Relaxed surfaces of Ga7AlSb8 (F-43m)

Miller indices refer to the conventional cell with roughly a = 12.4 Å. A slab's termination, or an adsorbate's site, needn't be the most stable one. Unless it was free, the lattice is the bulk crystal's, which may come from another functional.

A (531) slab (5 Al, 35 Ga and 40 Sb atoms), relaxed in r2SCAN+rVV10 with the first 28 atoms held:
80
Lattice="14.9692 0 0 -2.4949 14.7598 0 0 0 24.622" pbc="T T F"
Ga 6.236 3.583 10.504
Ga 13.721 3.585 10.506
Ga 4.99 10.964 10.504
Ga 12.473 10.965 10.503
Sb 3.746 3.156 11.278
Sb 11.231 3.167 11.284
Sb 2.495 10.543 11.279
Sb 9.979 10.546 11.272
Al 2.495 5.482 11.537
Ga 9.981 5.482 11.538
Ga 1.248 12.864 11.537
Ga 8.733 12.861 11.535
Sb -0.007 5.059 12.314
Sb 7.485 5.06 12.312
Sb -1.248 12.441 12.312
Sb 6.237 12.44 12.311
Ga 0 0 12.57
Ga 7.483 0.001 12.569
Ga -1.248 7.378 12.57
Ga 6.236 7.381 12.572
Sb 11.231 6.951 13.344
Sb 2.495 14.342 13.338
Sb 9.98 14.338 13.345
Sb 3.746 6.963 13.35
Ga 3.743 1.897 13.601
Ga 11.228 1.9 13.603
Ga 2.497 9.277 13.604
Al 9.979 9.278 13.603
Sb 10.633 3.219 7.173
Sb 1.927 10.545 7.165
Sb 6.241 4.542 7.989
Sb 13.303 4.453 7.965
Sb 4.595 11.83 7.963
Sb 12.472 11.909 7.98
Ga 8.858 4.894 8.071
Al 0.142 12.248 8.064
Ga 1.217 4.208 8.384
Ga 7.469 11.602 8.368
Ga 12.49 6.766 8.914
Ga 3.771 14.138 8.917
Ga 5.128 6.693 8.969
Ga 11.392 14.076 8.955
Sb 2.494 6.635 9.09
Sb 8.755 14.003 9.099
Ga 2.467 2.037 9.191
Sb 9.9 6.987 9.221
Ga 8.68 9.427 9.206
Sb 1.182 14.357 9.214
Al 10.149 1.716 9.347
Ga 1.41 9.106 9.349
Sb 0.077 1.293 10.249
Sb 7.595 1.262 10.191
Sb -1.135 8.643 10.193
Sb 6.3 8.668 10.252
Sb 8.73 1.535 14.306
Sb 1.175 1.653 14.294
Sb -0.004 8.913 14.315
Sb 7.397 9.034 14.302
Ga 7.418 3.818 14.666
Ga -1.345 11.189 14.666
Ga -0.31 3.937 14.763
Ga 5.924 11.332 14.769
Ga 9.498 12.604 15.342
Ga 3.267 5.226 15.356
Sb 5.012 3.081 15.607
Sb 11.224 10.478 15.64
Sb 12.32 3.201 15.689
Ga 11.261 5.667 15.682
Sb 3.582 10.606 15.681
Al 2.486 13.083 15.694
Ga 7.97 7.087 15.855
Ga -0.776 14.474 15.867
Ga 5.695 14.635 16.249
Ga -0.518 7.238 16.254
Sb 8.805 4.916 16.728
Sb 0.035 12.297 16.738
Sb 1.024 5.148 16.754
Sb 7.254 12.552 16.75
Sb 5.85 0.416 17.254
Sb 12.102 7.704 17.258

A (210) slab (4 Al, 28 Ga and 32 Sb atoms), relaxed in r2SCAN+rVV10 with the first 20 atoms held:
64
Lattice="12.2223 0 0 -6.1111 13.6649 0 0 0 25.2201" pbc="T T F"
Sb -1.532 4.781 11.235
Sb 4.584 4.783 11.242
Sb -4.584 11.616 11.241
Sb 1.532 11.609 11.244
Ga 3.056 2.732 11.927
Ga 9.167 2.734 11.923
Ga 0.002 9.565 11.925
Ga 6.109 9.565 11.925
Sb 4.579 0.685 12.614
Sb 10.695 0.683 12.608
Sb 1.532 7.522 12.606
Sb 7.639 7.515 12.608
Al 0 5.466 13.291
Ga 6.111 5.466 13.291
Ga -3.056 12.3 13.292
Ga 3.056 12.297 13.29
Sb 1.532 3.41 13.977
Sb 7.639 3.417 13.974
Sb -1.527 10.249 13.975
Sb 4.579 10.247 13.968
Sb 1.004 10.843 7.289
Sb 7.116 10.896 7.265
Sb 1.64 6.187 8.212
Sb 7.783 6.192 8.2
Sb -1.136 12.688 8.283
Sb 4.972 12.7 8.31
Ga 0.345 8.519 8.38
Al 6.481 8.542 8.367
Ga 4.487 1.906 8.507
Ga 10.634 1.93 8.515
Ga -3.12 11.05 9.112
Ga 3 11.038 9.126
Ga 0.322 4.204 9.429
Ga 6.466 4.244 9.449
Sb 1.739 1.962 9.732
Sb 7.863 1.988 9.712
Sb -1.712 8.902 9.922
Sb 4.409 8.892 9.908
Ga 0.032 0.002 10.544
Al 6.156 0.011 10.529
Ga 2.952 6.765 10.483
Ga 9.065 6.766 10.484
Ga -0.094 1.428 14.725
Ga 6.009 1.437 14.733
Ga -3.02 8.197 14.675
Ga 3.09 8.196 14.672
Sb -4.758 12.964 15.297
Sb 1.347 12.966 15.29
Sb -1.318 6.237 15.505
Sb 4.793 6.23 15.488
Ga 3.419 3.959 15.757
Ga 9.519 3.971 15.762
Ga -0.055 10.821 16.094
Al 6.056 10.807 16.11
Ga 1.469 6.295 16.708
Ga 7.586 6.287 16.693
Ga -2.698 13.342 16.836
Ga 3.41 13.334 16.827
Sb 1.924 9.174 16.91
Sb 8.065 9.164 16.928
Sb 4.715 2.002 17.014
Sb 10.822 1.998 16.998
Sb -2.042 11.021 17.934
Sb 4.03 11.016 17.942

A (511) slab (5 Al, 35 Ga and 40 Sb atoms), relaxed in r2SCAN+rVV10 with the first 32 atoms held:
80
Lattice="8.6425 0 0 -4.3212 22.4538 0 0 0 25.755" pbc="T T F"
Sb 2.167 1.246 10.679
Sb 6.475 1.246 10.679
Sb 0 12.482 10.672
Sb 4.321 12.475 10.675
Al 0 9.979 11.556
Ga 4.321 9.979 11.558
Ga -2.159 21.208 11.557
Ga 2.159 21.208 11.557
Sb 0 16.627 11.844
Sb 2.161 5.406 11.85
Sb 6.481 5.406 11.85
Sb 4.321 16.632 11.851
Ga 2.162 2.909 12.732
Ga 6.48 2.909 12.732
Ga 0 14.138 12.731
Ga 4.321 14.138 12.733
Sb 2.167 9.562 13.031
Sb 6.475 9.562 13.031
Sb 0 20.798 13.024
Sb 4.321 20.791 13.027
Ga 2.162 7.07 13.909
Ga 6.48 7.07 13.909
Al 0 18.296 13.909
Ga 4.321 18.295 13.911
Sb 0 2.494 14.203
Sb 4.321 2.49 14.197
Sb -2.161 13.722 14.202
Sb 2.161 13.722 14.202
Ga 0 0 15.085
Ga 4.321 0.001 15.083
Ga 2.162 11.225 15.084
Ga 6.48 11.225 15.084
Sb 0.713 0.124 7.038
Sb 3.641 0.134 7.043
Sb 5.791 11.34 7.047
Sb 2.854 11.35 7.051
Sb -0.693 4.168 8.144
Sb -2.832 15.38 8.144
Sb 2.843 15.396 8.142
Sb 4.995 4.121 8.158
Ga 2.288 9.293 8.498
Ga 6.352 9.283 8.493
Ga -0.113 20.536 8.494
Ga 4.442 20.541 8.502
Al -0.002 1.738 9.158
Ga 4.323 1.715 9.172
Ga -2.249 12.964 9.162
Ga 2.248 12.98 9.165
Sb 0 8.307 9.441
Sb 2.162 19.546 9.456
Sb 4.318 8.102 9.643
Sb -2.153 19.35 9.634
Ga 4.352 5.498 10.325
Ga -0.038 5.63 10.266
Ga -2.209 16.747 10.319
Ga 2.216 16.871 10.262
Sb 4.322 6.689 15.44
Sb 0.016 6.779 15.441
Sb -2.175 17.995 15.448
Sb 2.156 17.965 15.422
Ga -0.005 4.231 16.222
Ga -2.234 15.461 16.25
Al 4.3 4.154 16.298
Ga 2.154 15.493 16.317
Sb 0.004 10.543 16.573
Sb -2.162 21.728 16.557
Sb 2.16 21.785 16.603
Sb 4.337 10.655 16.665
Al 3.921 13.193 16.705
Ga 2.766 8.316 16.982
Ga 3.739 19.42 17.135
Ga 6.581 1.731 17.436
Ga 2.147 1.639 17.509
Ga -0.036 12.904 17.543
Sb -0.052 15.375 17.929
Sb 2.12 4.089 17.96
Sb 6.5 4.16 17.952
Ga 0.348 8.03 18.02
Sb 4.309 15.313 18.007
Ga -2.392 19.195 18.059

A (110) slab (2 Al, 14 Ga and 16 Sb atoms), relaxed in RPBE with the first 16 atoms held:
32
Lattice="8.8877 0 0 0 12.5692 0 0 0 20.9481" pbc="T T F"
Sb 2.218 4.444 5.68
Sb 6.669 4.444 5.68
Sb 2.221 10.729 5.681
Sb 6.667 10.729 5.681
Al 0 5.751 6.449
Ga 4.444 5.772 6.41
Ga 0 12.056 6.414
Ga 4.444 12.057 6.416
Sb 0 1.571 8.111
Sb 4.444 1.57 8.114
Ga 2.222 3.142 8.112
Ga 6.665 3.142 8.112
Sb 0 7.854 8.11
Sb 4.444 7.855 8.112
Ga 2.222 9.427 8.112
Ga 6.666 9.427 8.112
Sb 2.222 4.735 10.327
Sb 6.665 4.735 10.327
Sb 2.227 11.023 10.326
Sb 6.661 11.023 10.326
Ga 0 0.042 10.407
Al 4.444 0.055 10.418
Ga 0 6.333 10.413
Ga 4.444 6.336 10.414
Ga 2.22 2.669 12.04
Ga 6.668 2.669 12.04
Ga 2.221 8.965 12.05
Ga 6.667 8.965 12.05
Sb 0 1.354 12.816
Sb 4.444 1.361 12.817
Sb 0 7.647 12.821
Sb 4.444 7.649 12.819

A (110) slab with N added as an adsorbate (2 Al, 14 Ga, 1 N and 16 Sb atoms, net moment 1 μB), relaxed in RPBE with the first 16 atoms held:
33
Lattice="8.8877 0 0 0 12.5692 0 0 0 20.9481" pbc="T T F"
Sb 0 1.299 5.683
Sb 4.444 1.302 5.691
Sb 0 7.585 5.682
Sb 4.444 7.593 5.686
Ga 2.22 2.622 6.428
Ga 6.668 2.622 6.428
Ga 2.218 8.915 6.419
Ga 6.67 8.915 6.419
Ga 0 -0.001 8.114
Al 4.444 0 8.114
Sb 2.222 4.714 8.114
Sb 6.665 4.714 8.114
Ga 0 6.285 8.114
Ga 4.444 6.285 8.114
Sb 2.224 11 8.114
Sb 6.664 11 8.114
Sb 8.833 1.564 10.33
Sb 4.5 7.84 10.346
Sb 4.376 1.641 10.362
Ga 2.113 3.232 10.404
Ga 6.636 3.187 10.422
Sb 0.039 7.816 10.354
Ga 2.249 9.431 10.411
Ga 6.71 9.442 10.403
N 1.612 4.497 11.775
Al 0.117 5.574 11.868
Ga 4.42 12.107 12.034
Ga 8.865 12.072 12.047
Ga 4.785 5.99 12.323
Sb 2.209 10.771 12.804
Sb 6.638 10.773 12.803
Sb 6.84 4.395 12.88
Sb 2.444 5.267 13.515

A (110) slab with N added as an adsorbate (2 Al, 14 Ga, 1 N and 16 Sb atoms, net moment 1 μB), relaxed in RPBE with the first 16 atoms held:
33
Lattice="8.8877 0 0 0 12.5692 0 0 0 20.9481" pbc="T T F"
Sb 0 1.299 5.683
Sb 4.444 1.302 5.691
Sb 0 7.585 5.682
Sb 4.444 7.593 5.686
Ga 2.22 2.622 6.428
Ga 6.668 2.622 6.428
Ga 2.218 8.915 6.419
Ga 6.67 8.915 6.419
Ga 0 -0.001 8.114
Al 4.444 0 8.114
Sb 2.222 4.714 8.114
Sb 6.665 4.714 8.114
Ga 0 6.285 8.114
Ga 4.444 6.285 8.114
Sb 2.224 11 8.114
Sb 6.664 11 8.114
Sb 4.497 1.562 10.323
Sb 4.397 7.858 10.33
Sb 0.063 1.534 10.362
Ga 2.254 3.16 10.411
Ga 6.731 3.159 10.423
Sb 8.811 7.929 10.381
Ga 2.185 9.454 10.411
Ga 6.557 9.55 10.422
N 6.109 10.835 11.797
Ga 4.49 11.882 11.81
Ga 4.425 5.801 12.049
Al 8.868 5.804 12.013
Ga 0.308 12.272 12.374
Sb 2.2 4.494 12.807
Sb 6.657 4.495 12.813
Sb 2.388 10.675 12.868
Sb 6.898 11.506 13.581

A (110) slab with N added as an adsorbate (2 Al, 14 Ga, 1 N and 16 Sb atoms), relaxed in RPBE with the first 16 atoms held:
33
Lattice="8.8877 0 0 0 12.5692 0 0 0 20.9481" pbc="T T F"
Sb 0 1.299 5.683
Sb 4.444 1.302 5.691
Sb 0 7.585 5.682
Sb 4.444 7.593 5.686
Ga 2.22 2.622 6.428
Ga 6.668 2.622 6.428
Ga 2.218 8.915 6.419
Ga 6.67 8.915 6.419
Ga 0 -0.001 8.114
Al 4.444 0 8.114
Sb 2.222 4.714 8.114
Sb 6.665 4.714 8.114
Ga 0 6.285 8.114
Ga 4.444 6.285 8.114
Sb 2.224 11 8.114
Sb 6.664 11 8.114
Sb 4.441 1.556 10.285
Sb 8.885 1.573 10.321
Sb 0 7.977 10.29
Ga 2.231 3.157 10.414
Ga 6.653 3.157 10.414
Sb 4.443 7.802 10.391
Ga 2.291 9.562 10.436
Ga 6.592 9.563 10.439
N 0.019 7.158 12.06
Ga 4.434 12.121 12.055
Ga 8.883 12.1 12.066
Ga 4.442 5.714 12.175
Al -0.001 5.445 12.481
Sb 2.345 4.188 12.928
Sb 6.54 4.188 12.929
Sb 2.227 10.794 12.861
Sb 6.648 10.802 12.862

A (110) slab (2 Al, 14 Ga and 16 Sb atoms), relaxed in RPBE with the first 16 atoms held:
32
Lattice="8.8877 0 0 0 12.5692 0 0 0 20.9481" pbc="T T F"
Sb 0 1.299 5.683
Sb 4.444 1.302 5.691
Sb 0 7.585 5.682
Sb 4.444 7.593 5.686
Ga 2.22 2.622 6.428
Ga 6.668 2.622 6.428
Ga 2.218 8.915 6.419
Ga 6.67 8.915 6.419
Ga 0 -0.001 8.114
Al 4.444 0 8.114
Sb 2.222 4.714 8.114
Sb 6.665 4.714 8.114
Ga 0 6.285 8.114
Ga 4.444 6.285 8.114
Sb 2.224 11 8.114
Sb 6.664 11 8.114
Sb 0.001 1.592 10.33
Sb 4.444 1.592 10.321
Sb 0 7.874 10.335
Sb 4.445 7.881 10.327
Ga 2.219 3.189 10.413
Ga 6.67 3.186 10.411
Ga 2.221 9.471 10.41
Ga 6.668 9.472 10.408
Al 0 5.793 12.021
Ga 4.444 12.105 12.045
Ga 4.445 5.827 12.053
Ga 0.002 12.102 12.052
Sb 2.224 4.504 12.816
Sb 6.664 4.503 12.815
Sb 2.224 10.787 12.815
Sb 6.666 10.788 12.814
